Relaxed crystal structures

Ga3BN4 (Cm), relaxed in HSE06:
{"group": "Cm", "cell": {"a": 11.109, "b": 3.041, "c": 5.262, "beta": 117.06}, "sites": [["Ga", "2a", 0, 0, 0], ["Ga", "2a", 0.2399, 0, 0.58], ["Ga", "2a", 0.4817, 0, 0.4802], ["B", "2a", 0.7349, 0, 0.0506], ["N", "2a", 0.0511, 0, 0.3889], ["N", "2a", 0.2861, 0, 0.2549], ["N", "2a", 0.5744, 0, 0.8987], ["N", "2a", 0.8007, 0, 0.8375]]}

Ga3BN2 (P21/c), relaxed in HSE06:
{"group": "P2_1/c", "cell": {"a": 5.456, "b": 7.635, "c": 8.835, "beta": 98.78}, "sites": [["Ga", "4e", 0.2606, 0.5156, 0.5372], ["Ga", "4e", 0.2131, -0.1133, 0.3507], ["Ga", "4e", 0.6927, 0.1447, 0.355], ["B", "4e", 0.2439, 0.2691, 0.2288], ["N", "4e", 0.1505, 0.423, 0.183], ["N", "4e", 0.3337, 0.1075, 0.2642]]}

GaN3 (C2/c), relaxed in HSE06:
{"group": "C2/c", "cell": {"a": 9.145, "b": 5.34, "c": 8.273, "beta": 136.51}, "sites": [["Ga", "4e", 0, 0.0456, 0.25], ["N", "4b", 0, 0.5, 0], ["N", "8f", 0.1052, 0.6392, 0.0108]]}

Ga3B17N18 (Amm2), relaxed in HSE06:
{"group": "Amm2", "cell": {"a": 7.788, "b": 9.982, "c": 17.29}, "sites": [["B", "2a", 0, 0, -0.0002], ["B", "2a", 0, 0, 0.2496], ["B", "2a", 0, 0, 0.5], ["B", "2a", 0, 0, 0.7498], ["B", "4d", 0, 0.2498, -0.0001], ["B", "4d", 0, 0.2502, 0.2497], ["B", "4d", 0, 0.125, 0.1248], ["B", "4d", 0, 0.3752, 0.1248], ["B", "4d", 0, 0.1252, 0.3747], ["B", "4d", 0, 0.3752, 0.3748], ["N", "2a", 0, 0, 0.0831], ["N", "2a", 0, 0, 0.3331], ["N", "2a", 0, 0, 0.5831], ["N", "2a", 0, 0, 0.8331], ["N", "4d", 0, 0.25, 0.0831], ["N", "4d", 0, 0.25, 0.3331], ["N", "4d", 0, 0.125, 0.2081], ["N", "4d", 0, 0.375, 0.2081], ["N", "4d", 0, 0.1251, 0.4581], ["N", "4d", 0, 0.375, 0.4581], ["B", "2b", 0.5, 0, 0.5699], ["N", "2b", 0.5, 0, 0.6443], ["N", "2b", 0.5, 0, 0.4903], ["Ga", "2b", 0.5, 0, 0.75], ["Ga", "4e", 0.5, 0.1779, 0.4466]]}

B3N2 (I-43d), relaxed in HSE06:
{"group": "I-43d", "cell": {"a": 7.028}, "sites": [["B", "24d", 0.9974, 0, 0.25], ["N", "16c", 0.3541, 0.3541, 0.3541]]}

BN (F-43m), no spin, relaxed in HSE06:
{"group": "F-43m", "cell": {"a": 3.596}, "sites": [["B", "4a", 0, 0, 0], ["N", "4c", 0.25, 0.25, 0.25]]}

GaN5 (Cm), relaxed in HSE06:
{"group": "Cm", "cell": {"a": 7.583, "b": 7.636, "c": 4.202, "beta": 123.01}, "sites": [["Ga", "2a", 0.58, 0, 0.203], ["N", "2a", 0.2302, 0, 0.3414], ["N", "4b", 0.1088, 0.1386, 0.2127], ["N", "4b", 0.9141, 0.086, 0.0065]]}

GaN3 (I4/mcm), relaxed in HSE06:
{"group": "I4/mcm", "cell": {"a": 6.12, "c": 6.53}, "sites": [["Ga", "4a", 0, 0, 0.25], ["N", "4d", 0, 0.5, 0], ["N", "8h", 0.1351, 0.6351, 0]]}

GaN3 (P-43m), relaxed in HSE06:
{"group": "P-43m", "cell": {"a": 11.055}, "sites": [["Ga", "4e", 0.886, 0.886, 0.886], ["N", "4e", 0.0929, 0.0929, 0.0929], ["N", "4e", 0.1566, 0.1566, 0.1566], ["N", "4e", 0.2154, 0.2154, 0.2154]]}

GaN (P63mc), relaxed in HSE06:
{"group": "P6_3mc", "cell": {"a": 3.182, "c": 10.373}, "sites": [["Ga", "2a", 0, 0, 0], ["Ga", "2b", "1/3", "2/3", 0.2504], ["N", "2a", 0, 0, 0.1881], ["N", "2b", "1/3", "2/3", 0.4382]]}
